Relaxed structures from a DFT study of Sb on Al's site in ScAl7N8 (Cm)

They can include metastable forms and reference structures, such as a clean host or a free molecule. Learned potentials proposed many of the starting structures, and made any amorphous part.

A periodic cell (Al27N32SbSc4, charge -2), relaxed in r2SCAN:
64
Lattice="-5.0116 6.3218 5.4805 5.0116 6.3218 -5.4805 -5.0257 6.3218 -5.484" pbc="T T T"
Al 0.014 11.053 -8.167
N -0.62 9.457 -7.423
Al -2.487 9.455 -7.319
Al -2.448 12.647 -7.283
N -0.538 12.657 -7.286
Al -4.926 9.444 -5.494
Sc 0.003 9.411 -5.496
N 2.079 9.442 -5.479
N -3.014 9.476 -5.483
N -2.982 12.646 -5.47
N -3.074 15.787 -5.525
Al -4.974 15.858 -5.531
Sc -5.079 12.651 -5.323
Sb 0.197 6.167 -5.082
N -5.599 10.846 -4.585
Al -2.457 11.069 -4.572
N -0.576 11.127 -4.575
Al -2.459 14.232 -4.582
N -5.621 14.461 -4.608
Al -2.573 7.87 -4.534
Al 2.717 7.946 -4.521
N -5.48 17.295 -4.463
N -5.442 8.018 -4.441
N -0.734 7.929 -4.342
Al -4.998 14.277 -2.857
Al -4.997 11.042 -2.818
N -3.064 11.058 -2.759
Al 0.046 11.057 -2.815
N -3.064 14.259 -2.771
N 2.021 4.731 -2.669
Al 0.08 4.767 -2.666
Al -4.96 7.929 -2.682
N -3.074 7.914 -2.666
Al 0.066 7.851 -2.678
N 1.99 7.895 -2.729
N -3.13 4.743 -2.642
N -5.74 12.663 -2.535
N -0.539 12.639 -2.109
Al -7.519 9.497 -1.862
N -5.646 9.507 -1.947
N -0.523 9.517 -1.853
Al -7.465 12.644 -1.948
Al -2.413 12.663 -1.918
N -0.5 3.107 -1.792
Al -2.409 3.16 -1.829
Al -2.481 6.319 -1.804
N -0.596 6.316 -1.824
Al -2.428 9.511 -1.824
N -7.97 12.63 -0.065
N -2.355 12.709 -0.062
Sc -0.122 12.66 -0.076
Al -4.957 6.32 0.014
N -3.006 6.331 0.045
Sc -5.039 9.557 -0.006
N -2.944 9.565 0.006
Al -2.429 4.701 0.939
N -5.588 7.819 0.909
Al -2.446 7.97 0.941
Al -7.661 11.044 0.962
Al -2.356 11.101 0.973
N -5.896 10.824 1.281
N -3.098 4.703 2.708
Al -4.969 7.913 2.675
N -3.101 7.945 2.716

A periodic cell (Al55N64SbSc8, charge -4), relaxed in r2SCAN:
128
Lattice="-10.0372 -6.3218 -0.0035 10.0372 -6.3218 0.0035 0.0141 -6.3218 10.9645" pbc="T T T"
Al -0.017 -9.48 0.007
Sc -4.991 -9.289 0.001
Al 5.042 -6.313 0.026
N 7.013 -6.326 0.005
Sc -5.026 -3.353 0.01
N -2.896 -3.168 0.006
Al 0.002 -3.161 0.007
Sb -4.547 -6.414 0.116
Al -2.48 -11.055 0.935
Al -2.411 -7.911 0.937
Al 2.586 -7.923 0.905
Al 7.546 -7.922 0.937
N 4.484 -7.817 0.947
Al 2.578 -4.731 0.905
N -0.59 -10.991 0.991
Al 2.375 -11.032 0.966
N -0.514 -8.042 1.036
Al -7.669 -7.917 0.951
N 4.475 -4.804 0.953
Al -2.362 -4.714 0.954
N -0.481 -4.593 1.044
N -0.596 -1.658 0.986
N 4.04 -10.664 1.347
N -5.961 -8.137 1.254
Al -5 -11.055 2.733
Al 5.039 -7.914 2.737
Al -4.963 -7.833 2.706
Al -4.969 -4.789 2.721
N -3.078 -11.07 2.753
Al -0.049 -11.064 2.775
N 1.802 -11.083 2.822
N -8.226 -7.9 2.808
N -3.027 -7.891 2.79
Al 0.095 -7.942 2.751
N 2.003 -7.935 2.755
N 6.961 -7.902 2.756
Al 9.989 -7.912 2.775
N -3.03 -4.762 2.769
Al 0.104 -4.709 2.763
N 2.007 -4.717 2.761
Al 2.481 -12.648 3.626
Al -2.505 -9.475 3.644
N -0.633 -9.477 3.557
Al 2.648 -9.542 3.605
Al 7.525 -9.497 3.647
Al -7.409 -9.437 3.62
N -5.667 -6.317 3.565
Al 2.57 -6.328 3.635
N 4.449 -6.322 3.578
N -0.637 -3.174 3.558
Al -2.517 -12.647 3.673
N -0.615 -12.65 3.682
N -5.496 -9.451 3.676
N 4.561 -9.495 3.718
Al -2.385 -6.327 3.651
N -0.457 -6.325 3.667
N -3 -12.646 5.498
Al 0.03 -12.645 5.492
N 1.978 -12.646 5.499
N -7.953 -9.473 5.455
N -3.003 -9.467 5.494
Sc 0.036 -9.478 5.46
N 2.094 -9.496 5.455
Al 5.098 -9.537 5.496
N 7.043 -9.506 5.501
Al -4.947 -9.423 5.465
Sc -4.99 -6.321 5.461
N -2.919 -6.324 5.473
Al 0.088 -6.328 5.512
N 2.047 -6.328 5.505
Sc 0.024 -3.171 5.465
Sc -5.102 -12.649 5.604
Al -2.471 -14.219 6.407
Al 2.58 -14.237 6.406
N -0.582 -14.143 6.426
Al -2.475 -11.072 6.406
N -0.584 -11.145 6.427
Al 2.583 -11.052 6.405
Al 7.588 -11.086 6.423
Al -7.43 -11.028 6.44
N -5.569 -10.834 6.386
N 4.476 -8.129 6.42
Al -2.452 -7.889 6.418
Al 2.614 -7.946 6.45
N -0.578 -7.808 6.448
N -0.576 -4.848 6.447
N 4.461 -11.009 6.475
N -5.578 -7.96 6.465
N -3.049 -14.237 8.207
Al 0.077 -14.221 8.177
N 1.972 -14.216 8.205
N -3.065 -11.053 8.208
Al 0.077 -11.069 8.179
N 1.972 -11.07 8.206
N -8.174 -11.028 8.198
Al -5.008 -11.04 8.172
Al 5.038 -11.036 8.247
N 6.958 -11.049 8.229
Al -5.004 -7.932 8.242
N -3.083 -7.926 8.229
Al 0.002 -7.904 8.211
N 1.866 -7.939 8.209
Al 5.044 -7.909 8.212
Al 0.002 -4.747 8.209
N -5.837 -12.634 8.364
N -0.495 -12.646 8.896
Al -7.506 -12.639 9.024
Al -2.38 -12.641 9.041
N -5.668 -9.492 9.014
N 4.381 -9.479 9.026
N -0.654 -6.325 8.988
Al -2.439 -15.791 9.132
N -0.538 -15.793 9.105
Al 2.495 -15.813 9.114
Al 2.571 -12.644 9.144
N 4.502 -12.643 9.136
Al 7.506 -12.647 9.116
Al -2.448 -9.507 9.141
N -0.544 -9.5 9.115
Al 2.507 -9.476 9.117
N 1.892 -15.781 10.916
N -8.012 -12.633 10.906
N -2.275 -12.604 10.892
Sc -0.104 -12.644 10.945
Sc 10.001 -12.643 10.933
N 1.908 -9.502 10.922
N -2.85 -15.828 10.957
N 2.076 -12.645 10.959

A periodic cell (Al55N64SbSc8, charge -4), relaxed in r2SCAN:
128
Lattice="-10.0372 -6.3218 -0.0035 10.0372 -6.3218 0.0035 0.0141 -6.3218 10.9645" pbc="T T T"
Al -0.02 -9.478 0.007
Sc -4.982 -9.29 0.001
Al 5.044 -6.308 0.027
N 7.015 -6.326 0.005
Sc -5.03 -3.346 0.013
N -2.901 -3.171 0.008
Al 0.008 -3.16 0.009
Sb -4.556 -6.455 0.139
Al -2.476 -11.055 0.935
Al -7.671 -7.911 0.948
Al -2.425 -7.899 0.928
Al 2.587 -7.922 0.906
Al 7.546 -7.923 0.936
N 4.485 -7.811 0.947
Al 2.576 -4.735 0.906
N -0.587 -10.992 0.992
Al 2.377 -11.028 0.966
N -0.521 -8.04 1.034
N 4.473 -4.798 0.956
Al -2.355 -4.713 0.953
N -0.474 -4.59 1.046
N -0.595 -1.658 0.984
N -5.951 -8.085 1.23
N 4.037 -10.641 1.359
Al -4.999 -11.058 2.736
Al 0.093 -7.942 2.748
Al 5.04 -7.912 2.738
Al -4.962 -7.83 2.706
Al -4.968 -4.784 2.724
N -3.078 -11.07 2.753
Al -0.046 -11.065 2.774
N 1.803 -11.085 2.822
N -8.22 -7.904 2.805
N -3.028 -7.892 2.794
N 2.003 -7.935 2.753
N 6.962 -7.901 2.755
Al 9.992 -7.913 2.773
N -3.029 -4.762 2.766
Al 0.105 -4.711 2.765
N 2.007 -4.72 2.762
Al 2.483 -12.648 3.626
Al -2.501 -9.474 3.642
N -0.631 -9.479 3.556
Al 2.653 -9.543 3.601
Al 7.526 -9.497 3.646
Al -7.414 -9.442 3.624
N -5.666 -6.313 3.566
Al -2.384 -6.329 3.65
Al 2.571 -6.331 3.637
N 4.45 -6.322 3.582
N -0.635 -3.174 3.558
N -0.613 -12.651 3.681
Al -2.516 -12.647 3.673
N 4.566 -9.49 3.724
N -5.501 -9.447 3.666
N -0.457 -6.325 3.667
N -3 -12.646 5.498
Al 0.031 -12.645 5.491
N 1.979 -12.646 5.498
N -7.955 -9.473 5.456
N -3.004 -9.467 5.492
Sc 0.041 -9.478 5.458
N 2.098 -9.496 5.454
Al 5.101 -9.536 5.5
N 7.048 -9.507 5.501
Al -4.946 -9.419 5.458
Sc -4.987 -6.319 5.461
N -2.917 -6.325 5.473
Al 0.089 -6.329 5.512
N 2.048 -6.329 5.505
Sc 0.022 -3.172 5.466
Sc -5.103 -12.651 5.612
Al -2.468 -14.218 6.406
Al 2.581 -14.236 6.405
N -0.58 -14.143 6.425
Al -2.474 -11.07 6.405
N -0.583 -11.143 6.426
Al 2.585 -11.051 6.404
Al 7.591 -11.088 6.423
Al -7.429 -11.029 6.438
N -5.57 -10.829 6.379
N 4.479 -8.132 6.428
Al -2.45 -7.889 6.418
N -0.575 -7.809 6.449
N -0.573 -4.85 6.447
N 4.462 -11.01 6.476
N -5.577 -7.958 6.463
Al 2.617 -7.947 6.451
Al -4.987 -14.228 8.217
N -3.044 -14.236 8.206
Al 0.08 -14.221 8.175
N 1.974 -14.215 8.203
N -3.066 -11.051 8.207
Al 0.08 -11.068 8.178
N 1.974 -11.068 8.206
N -8.172 -11.026 8.196
Al -5.008 -11.033 8.164
Al 5.041 -11.036 8.247
N 6.96 -11.05 8.228
Al -5.003 -7.931 8.241
N -3.082 -7.927 8.229
Al 0.005 -7.904 8.212
N 1.87 -7.939 8.211
Al 0.005 -4.747 8.209
N -5.833 -12.629 8.354
N -0.49 -12.646 8.891
Al -7.502 -12.636 9.021
Al -2.375 -12.638 9.04
N -5.668 -9.49 9.013
N 4.386 -9.48 9.03
N -0.652 -6.325 8.987
Al -2.436 -15.792 9.131
N -0.535 -15.792 9.104
Al 2.493 -15.811 9.114
Al 2.572 -12.643 9.144
N 4.504 -12.642 9.136
Al 7.508 -12.647 9.115
Al -2.448 -9.508 9.142
N -0.543 -9.5 9.117
Al 2.512 -9.476 9.118
N 1.892 -15.778 10.916
N -8.01 -12.628 10.903
N -2.265 -12.586 10.884
Sc -0.106 -12.643 10.943
Sc 10.004 -12.641 10.931
N 1.915 -9.499 10.926
N -2.845 -15.835 10.954
N 2.08 -12.645 10.958

A periodic cell (Al27N32SbSc4, charge -4), relaxed in r2SCAN:
64
Lattice="-5.0116 6.3218 5.4805 5.0116 6.3218 -5.4805 -5.0257 6.3218 -5.484" pbc="T T T"
Al 0.015 11.058 -8.157
N -0.685 9.51 -7.463
Al -2.527 9.451 -7.319
Al -2.482 12.625 -7.253
N -0.572 12.632 -7.27
Al -2.527 15.801 -7.316
Sc -0.057 9.203 -5.506
Al -4.931 9.353 -5.481
N -3.013 9.426 -5.469
N -3.034 15.812 -5.48
Al -4.945 15.886 -5.493
N -3.166 6.29 -5.365
N 2.563 6.305 -5.387
N 2.031 9.399 -5.445
N -2.966 12.624 -5.432
Sc -5.077 12.628 -5.191
N -5.628 10.752 -4.636
Al -2.423 11.024 -4.563
N -0.553 11.072 -4.588
Al -2.419 14.231 -4.569
N -5.635 14.495 -4.625
Al -2.547 7.807 -4.455
Al 2.635 7.892 -4.475
N -5.517 7.981 -4.412
N -5.517 17.27 -4.428
N -0.74 7.864 -4.199
Al -5.006 10.932 -2.873
N -5.752 12.616 -2.936
Al -5.007 14.318 -2.854
N -3.07 10.99 -2.779
Al 0.005 11.049 -2.809
N -3.058 14.268 -2.789
N 1.923 4.745 -2.675
Al -4.989 7.886 -2.667
N 1.927 7.863 -2.672
N -3.126 4.724 -2.582
Al 0.005 4.73 -2.575
N -3.107 7.887 -2.597
Al 0.012 7.854 -2.589
N -0.656 12.621 -2.102
N -5.691 9.445 -1.97
Al -7.457 12.631 -1.885
N -0.526 3.05 -1.766
Al -2.439 3.126 -1.786
Al -2.471 6.301 -1.753
Al -2.445 9.485 -1.784
N -0.535 9.535 -1.793
Al -2.562 12.631 -1.822
N -0.592 6.299 -1.728
Sb -5.178 12.672 -0.663
Sc -0.208 12.631 -0.067
Al -4.971 6.301 0.029
N -2.976 9.536 0.034
Sc -5.066 9.74 -0.001
N -3.022 6.304 0.077
N -5.558 7.847 0.886
Al -2.457 4.661 0.956
Al -2.462 7.948 0.955
Al -2.375 11.041 1.004
Al -7.584 11.092 1.037
N -5.811 10.949 1.338
N -3.123 4.699 2.748
Al -5.011 7.875 2.67
N -3.125 7.91 2.745

A periodic cell (Al55N64SbSc8, charge -4), relaxed in r2SCAN:
128
Lattice="-10.0372 -6.3218 -0.0035 10.0372 -6.3218 0.0035 0.0141 -6.3218 10.9645" pbc="T T T"
Al 0.064 -9.506 0.038
N 1.987 -9.503 0.01
N -2.941 -9.449 0.015
Sc -0.155 -6.32 0.004
N 2.054 -6.323 0.02
Al 5.037 -6.322 0.038
N 7.008 -6.321 0.019
Sc 9.922 -6.324 0.014
N -2.947 -3.192 0.012
N 1.974 -3.152 0.006
Al 0.057 -3.139 0.037
N -8.169 -6.332 0.081
N -2.389 -6.321 0.094
Al -2.507 -11.023 0.947
Al 2.582 -7.903 0.932
Al 7.527 -7.941 0.95
Al 2.584 -4.741 0.93
Al 2.494 -11.12 0.981
N -0.624 -10.957 1.013
N -0.463 -8.065 1.046
Al -7.56 -7.867 0.988
Al -2.352 -7.924 0.974
N 4.477 -7.854 0.963
N 4.479 -4.795 0.962
Al -2.355 -4.718 0.973
N -0.469 -4.577 1.048
N -0.628 -1.688 1.014
N -5.781 -7.964 1.236
N -5.744 -4.76 1.201
Al -4.995 -11.063 2.752
N -3.077 -11.061 2.768
Al 0.002 -11.053 2.764
N 1.887 -11.057 2.816
N -8.164 -7.911 2.823
Al -4.966 -7.872 2.792
N -3.04 -7.874 2.772
Al 0.115 -7.934 2.772
N 2.014 -7.921 2.785
Al 5.042 -7.902 2.754
N 6.959 -7.904 2.772
Al 10.032 -7.912 2.771
Al -4.962 -4.788 2.785
N -3.039 -4.77 2.772
Al 0.114 -4.706 2.772
N 2.014 -4.72 2.784
Al -2.485 -9.469 3.64
N -0.61 -9.474 3.566
Al 7.55 -9.497 3.644
N -5.634 -6.326 3.62
N 4.459 -6.323 3.6
N -0.614 -3.17 3.569
Al -2.497 -12.642 3.678
N -0.576 -12.641 3.679
Al 2.513 -12.647 3.66
Al -7.413 -9.453 3.669
N -5.502 -9.459 3.685
Al 2.62 -9.511 3.671
N 4.531 -9.518 3.669
Al -2.374 -6.322 3.66
N -0.452 -6.321 3.677
Al 2.59 -6.32 3.671
Al 5.114 -9.582 5.449
N -2.978 -12.642 5.501
Al 0.037 -12.643 5.505
N 1.976 -12.643 5.514
Sc -10.014 -9.485 5.486
N -7.964 -9.465 5.488
Sc 0.022 -9.476 5.49
N 2.073 -9.499 5.488
N 7.058 -9.52 5.492
Al -4.92 -9.385 5.458
N -2.975 -9.443 5.489
Sc -4.947 -6.319 5.496
N -2.879 -6.32 5.487
Al 0.102 -6.32 5.534
N 2.052 -6.32 5.525
Sc -5.091 -12.64 5.684
N -5.569 -10.769 6.344
N 4.468 -8.196 6.33
Al -2.457 -14.213 6.414
Al 2.573 -14.228 6.434
N -0.573 -14.135 6.449
Al -2.454 -11.07 6.413
N -0.57 -11.15 6.447
Al 2.571 -11.057 6.433
Al 7.616 -11.082 6.444
Al -2.418 -7.879 6.44
Al -7.41 -11.021 6.461
N 4.454 -11.022 6.47
N -5.582 -7.938 6.464
Al 2.627 -7.94 6.463
N -0.549 -7.799 6.479
N -0.55 -4.839 6.479
N -5.747 -12.648 7.98
Al -4.978 -10.967 8.12
Al 5.058 -7.998 8.103
N -3.042 -14.266 8.198
Al 0.037 -14.2 8.219
N 1.941 -14.204 8.235
Al 5.049 -14.214 8.235
Al -9.997 -11.076 8.242
Al 0.036 -11.083 8.217
N 1.941 -11.08 8.234
Al 5.046 -11.058 8.239
N -8.129 -11.041 8.235
N -3.035 -11.013 8.193
N 6.965 -11.047 8.243
N -3.071 -7.91 8.237
Al 0.04 -7.884 8.246
N 1.908 -7.921 8.238
N -0.593 -12.641 8.958
N 4.37 -9.522 8.973
N -5.665 -9.421 8.965
N -0.648 -6.319 8.999
Al 2.519 -15.805 9.123
Al -7.401 -12.64 9.069
N 4.495 -12.638 9.149
Al 7.521 -12.64 9.125
Al 2.514 -9.48 9.125
Al -2.435 -15.785 9.154
N -0.52 -15.8 9.152
Al -2.529 -12.638 9.172
Al 2.564 -12.642 9.167
Al -2.436 -9.495 9.15
N -0.522 -9.482 9.151
Sb -5.165 -12.605 10.311
Sc -5.036 -15.58 10.933
Sc -5.039 -9.702 10.923

A periodic cell (Al55N64SbSc8, charge -3, atomic moments summing to 0.5 μB), relaxed in r2SCAN:
128
Lattice="-10.0372 -6.3218 -0.0035 10.0372 -6.3218 0.0035 0.0141 -6.3218 10.9645" pbc="T T T"
N -2.881 -9.509 0.001
Al 0.003 -9.49 0.017
Sc -4.996 -9.313 0.007
N 2.057 -6.321 0.008
Al 5.036 -6.311 0.034
N 7.007 -6.327 0.015
Sc -5.036 -3.337 0.031
N -2.91 -3.174 0.017
Al 0.021 -3.15 0.025
Al -2.481 -11.058 0.944
Al -2.382 -7.932 0.935
Al 2.576 -7.917 0.92
Al 7.543 -7.925 0.946
Al 2.563 -4.738 0.923
N -0.594 -10.987 1.005
Al 2.395 -11.03 0.995
N -0.503 -8.051 1.041
Al -7.634 -7.891 0.972
N 4.472 -7.814 0.956
N 4.459 -4.795 0.962
Al -2.354 -4.707 0.959
N -0.477 -4.588 1.048
N -0.599 -1.66 1
N -5.877 -7.984 1.212
N 4.079 -10.703 1.361
Al -5.006 -11.061 2.733
Al 5.032 -7.908 2.738
N -3.089 -11.072 2.759
Al -0.045 -11.057 2.785
N 1.81 -11.071 2.843
Al 5.041 -11.066 2.798
N -8.199 -7.906 2.815
Al -4.999 -7.858 2.772
N -3.069 -7.885 2.757
Al 0.084 -7.94 2.764
N 1.99 -7.932 2.768
N 6.952 -7.899 2.763
Al 10.002 -7.916 2.781
N -3.063 -4.764 2.756
Al 0.086 -4.713 2.774
N 1.986 -4.722 2.776
Al -7.439 -9.457 3.65
Al -2.524 -9.472 3.643
N -0.653 -9.472 3.565
Al 2.629 -9.523 3.636
N -5.662 -6.311 3.596
Al -2.415 -6.327 3.648
Al 2.55 -6.33 3.645
N 4.428 -6.32 3.561
N -0.646 -3.174 3.566
N -0.597 -12.65 3.688
Al -2.497 -12.647 3.668
Al 2.48 -12.641 3.651
N -5.525 -9.468 3.688
Al 7.513 -9.495 3.65
N -0.486 -6.327 3.67
N 4.542 -9.462 3.757
N -2.98 -12.646 5.493
Al 0.031 -12.643 5.506
N 1.981 -12.643 5.518
Sc 5.031 -12.641 5.504
N -7.964 -9.478 5.476
Al -4.971 -9.453 5.495
N -3.026 -9.474 5.498
Sc 0.024 -9.477 5.47
N 2.085 -9.487 5.48
Al 5.081 -9.498 5.54
N 7.029 -9.498 5.509
N -2.936 -6.327 5.475
Al 0.061 -6.33 5.518
N 2.02 -6.328 5.511
Sc 4.973 -6.333 5.539
Sc 0.008 -3.172 5.477
Al -2.46 -14.216 6.413
Al 2.569 -14.24 6.426
N -0.574 -14.141 6.442
Al -2.471 -11.073 6.416
N -0.583 -11.143 6.445
Al 7.576 -11.086 6.429
Al -7.458 -11.037 6.439
Al 2.573 -11.044 6.427
N -5.586 -10.901 6.413
Al -2.467 -7.892 6.428
N 4.452 -10.985 6.492
N 4.462 -8.059 6.467
N -5.588 -7.982 6.479
Al 2.591 -7.935 6.455
N -0.591 -7.812 6.461
N -0.588 -4.848 6.457
N -3.037 -14.237 8.21
Al 0.076 -14.223 8.195
N 1.969 -14.218 8.224
N -3.065 -11.059 8.221
Al 0.077 -11.064 8.197
N 1.969 -11.064 8.229
N 6.956 -11.05 8.237
N -8.168 -11.038 8.208
Al -5.008 -11.039 8.193
N -3.087 -7.928 8.24
Al 0.001 -7.9 8.223
N 1.873 -7.921 8.226
Al 0 -4.75 8.219
Al -4.979 -14.223 8.253
Al 5.039 -11.036 8.26
Al -5.006 -7.935 8.258
N -5.785 -12.625 8.631
N -0.493 -12.644 8.921
N -5.667 -9.496 9.024
N 4.383 -9.481 9.037
N -0.652 -6.324 9.004
Al -2.436 -15.794 9.139
N -0.534 -15.797 9.122
Al 2.498 -15.816 9.126
Al -7.533 -12.632 9.074
Al -2.364 -12.647 9.053
N 4.498 -12.642 9.145
Al 7.506 -12.648 9.125
N -0.538 -9.496 9.135
Al 2.511 -9.468 9.129
Al 2.567 -12.645 9.157
Al -2.448 -9.506 9.153
N 1.913 -15.788 10.936
Sb -4.588 -12.787 10.93
N -8.019 -12.624 10.943
N -2.296 -12.615 10.932
Sc -0.096 -12.645 10.962
Sc 9.997 -12.641 10.953
N 1.942 -9.48 10.954

A periodic cell (Al55N64SbSc8, charge -3, atomic moments summing to 0.6 μB), relaxed in r2SCAN:
128
Lattice="-10.0372 -6.3218 -0.0035 10.0372 -6.3218 0.0035 0.0141 -6.3218 10.9645" pbc="T T T"
N -2.923 -9.463 0.033
Al 0.062 -9.511 0.048
N 1.99 -9.51 0.022
Sc -5.034 -9.296 0.011
Sc -0.136 -6.324 0.022
N 2.046 -6.329 0.026
N 7.009 -6.325 0.03
Sc 9.994 -6.33 0.008
N -2.927 -3.183 0.026
N 1.961 -3.167 0.008
Al 0.051 -3.148 0.042
N -2.433 -6.324 0.096
Al 5.042 -6.33 0.053
Al 2.577 -7.903 0.944
Al 2.582 -4.748 0.942
Al 2.518 -11.115 0.981
Al -2.487 -11.041 0.958
N -0.594 -10.986 1.011
Al -7.551 -7.907 0.996
Al -2.353 -7.936 0.99
N 4.47 -7.856 0.979
Al 7.548 -7.929 0.957
N 4.474 -4.817 0.978
Al -2.352 -4.712 0.989
N -0.601 -1.671 1.013
N -0.468 -8.066 1.054
N -0.475 -4.586 1.057
N -5.716 -4.782 1.2
N -5.802 -8.06 1.292
Al -0.008 -14.238 2.782
Al -4.991 -11.07 2.761
N -3.072 -11.07 2.775
Al 0.008 -11.061 2.775
N 1.897 -11.07 2.802
N -8.171 -7.909 2.823
Al -4.967 -7.901 2.83
N -3.042 -7.882 2.785
Al 0.11 -7.938 2.785
N 2.009 -7.929 2.793
Al 5.049 -7.907 2.762
N 6.965 -7.906 2.778
Al -4.96 -4.793 2.81
N -3.042 -4.772 2.783
Al 0.11 -4.711 2.785
N 2.01 -4.724 2.792
N -0.61 -9.485 3.571
N -5.632 -6.337 3.631
N 4.455 -6.332 3.606
N -0.619 -3.172 3.577
Al 2.516 -12.656 3.667
Al -2.487 -12.647 3.685
N -0.57 -12.645 3.692
Al -7.41 -9.457 3.67
N -5.499 -9.49 3.729
Al -2.489 -9.479 3.653
Al 2.617 -9.518 3.673
N 4.529 -9.518 3.686
Al 7.545 -9.499 3.659
Al -2.383 -6.327 3.674
N -0.458 -6.326 3.686
Al 2.58 -6.325 3.674
N -2.978 -12.645 5.508
Al 0.043 -12.649 5.516
N 1.983 -12.649 5.521
Al 5.098 -9.561 5.479
Sc -10.016 -9.486 5.493
N -7.961 -9.469 5.493
N -2.982 -9.457 5.504
Sc 0.017 -9.483 5.496
N 2.073 -9.508 5.489
N 7.044 -9.513 5.508
Al -4.93 -9.425 5.504
Sc -4.964 -6.324 5.519
N -2.896 -6.322 5.498
Al 0.09 -6.321 5.54
N 2.048 -6.322 5.534
Sc -5.079 -12.64 5.636
Al -2.46 -14.215 6.427
Al 2.575 -14.235 6.443
Al -2.449 -11.074 6.421
Al 2.571 -11.063 6.441
N -5.571 -10.828 6.407
N 4.46 -8.15 6.37
Al -2.431 -7.884 6.447
N -0.577 -14.138 6.464
N -0.566 -11.157 6.459
Al 7.602 -11.082 6.454
Al -7.427 -11.019 6.463
N 4.453 -11.008 6.491
N -5.58 -7.96 6.486
Al 2.603 -7.951 6.457
N -0.56 -7.803 6.481
N -0.562 -4.84 6.484
Al 5.05 -7.996 8.141
N -3.052 -14.25 8.222
Al 0.05 -14.208 8.227
N 1.948 -14.209 8.245
N -5.792 -12.664 8.244
Al -10.014 -11.069 8.244
Al 0.048 -11.084 8.225
N 1.948 -11.086 8.242
N -8.144 -11.037 8.238
Al -4.972 -10.99 8.184
N -3.029 -11.028 8.204
Al 0.02 -7.9 8.245
N 1.888 -7.939 8.232
Al 5.048 -14.223 8.256
Al 5.043 -11.049 8.263
N 6.965 -11.046 8.261
N -3.07 -7.915 8.251
Al -7.484 -12.653 9.043
N -0.567 -12.646 8.976
N 4.367 -9.504 9.008
N -5.665 -9.437 8.998
N -0.636 -6.323 9.021
Al 2.515 -15.804 9.133
Al 7.525 -12.644 9.142
Al 2.506 -9.49 9.133
Al -2.436 -15.785 9.169
N -0.52 -15.797 9.164
Al -2.464 -12.634 9.151
Al 2.568 -12.647 9.175
N 4.498 -12.64 9.164
Al -2.433 -9.499 9.159
N -0.523 -9.493 9.158
Sb -4.985 -12.569 10.434
Sc -5.014 -9.669 10.947
N -8.02 -12.668 10.952

A periodic cell (Al27N32SbSc4, charge -3, atomic moments summing to 0.5 μB), relaxed in r2SCAN:
64
Lattice="-5.0116 6.3218 5.4805 5.0116 6.3218 -5.4805 -5.0257 6.3218 -5.484" pbc="T T T"
Al 0.013 11.056 -8.136
N -0.638 9.466 -7.403
Al -2.504 9.473 -7.314
Al -2.456 12.656 -7.268
N -0.555 12.657 -7.271
Sc 0.013 9.319 -5.468
Al -4.964 9.443 -5.496
N -3.067 9.497 -5.499
N 2.111 9.455 -5.468
N -2.972 12.657 -5.451
N -3.067 15.817 -5.499
Al -4.964 15.872 -5.497
Sc -5.07 12.658 -5.29
Sb 0.367 6.346 -5.157
N -5.598 10.846 -4.575
Al -2.441 11.054 -4.581
N -0.56 11.123 -4.589
Al -2.441 14.258 -4.58
N -5.597 14.468 -4.574
Al -2.637 7.903 -4.504
Al 2.662 7.914 -4.518
N -5.469 8.01 -4.43
N -5.468 17.304 -4.43
N -0.88 8.075 -4.201
Al -4.995 11.044 -2.809
N -3.054 11.05 -2.765
Al 0.045 11.054 -2.823
Al -4.994 14.269 -2.806
N -3.055 14.264 -2.764
Al 0.06 4.798 -2.67
N 1.998 4.755 -2.686
Al -4.999 7.937 -2.656
Al 0.061 7.872 -2.67
N 1.999 7.915 -2.685
N -3.131 4.757 -2.619
N -3.131 7.916 -2.62
N -5.782 12.656 -2.586
N -0.522 12.657 -2.135
N -5.651 9.529 -1.925
Al -7.486 12.659 -1.943
Al -2.391 12.656 -1.941
N -0.51 3.125 -1.806
Al -2.413 3.172 -1.819
Al -2.479 6.337 -1.789
N -0.587 6.335 -1.798
Al -7.516 9.518 -1.833
Al -2.414 9.501 -1.817
N -0.511 9.545 -1.806
N -7.985 12.656 -0.067
N -2.291 12.656 -0.09
Sc -0.125 12.657 -0.078
Al -4.957 6.334 0.026
N -2.903 9.542 0.014
Sc -5.001 9.67 0.012
N -3.001 6.336 0.06
N -5.572 7.867 0.891
Al -2.427 4.708 0.952
Al -2.426 7.965 0.952
Al -7.647 11.088 0.978
Al -2.346 11.08 0.964
N -5.893 10.909 1.282
N -3.103 4.709 2.719
Al -4.968 7.938 2.657
N -3.105 7.964 2.717
